Relaxed crystal structures

SbN (Cmc21), relaxed in r2SCAN+rVV10:
{"group": "Cmc2_1", "cell": {"a": 3.266, "b": 11.065, "c": 4.081}, "sites": [["Sb", "4a", 0, 0.3588, 0], ["N", "4a", 0, 0.1849, 0.2068]]}

SbN (P213), relaxed in r2SCAN+rVV10:
{"group": "P2_13", "cell": {"a": 5.179}, "sites": [["Sb", "4a", -0.0192, -0.0192, -0.0192], ["N", "4a", 0.3887, 0.3887, 0.3887]]}
